Relaxed structures from a DFT study of the gas-phase protolysis MoF6 + HN(CH3)2 → Mo(N(CH3)2)F5 + HF

They can include metastable forms and fragments. Learned potentials proposed many of the starting structures.

The reactants' complex (2 C, 6 F, 7 H, 1 Mo and 1 N atoms, singlet), relaxed in ωB97X-D3(BJ):
17
pbc="F F F"
Mo -0.904 -1.023 -0.997
F -2.639 -1.509 -1.364
F -0.718 -2.119 -2.462
F 0.243 -0.01 -2.035
F -1.744 0.621 -0.9
F -1.514 -1.476 0.707
F 0.497 -2.123 -0.443
C -0.335 1.221 1.266
H -0.479 2.058 0.573
H -1.313 0.872 1.616
H 0.269 1.555 2.124
N 0.359 0.125 0.565
H 0.467 -0.648 1.216
C 1.703 0.536 0.118
H 2.297 0.869 0.984
H 1.61 1.36 -0.598
H 2.203 -0.309 -0.37
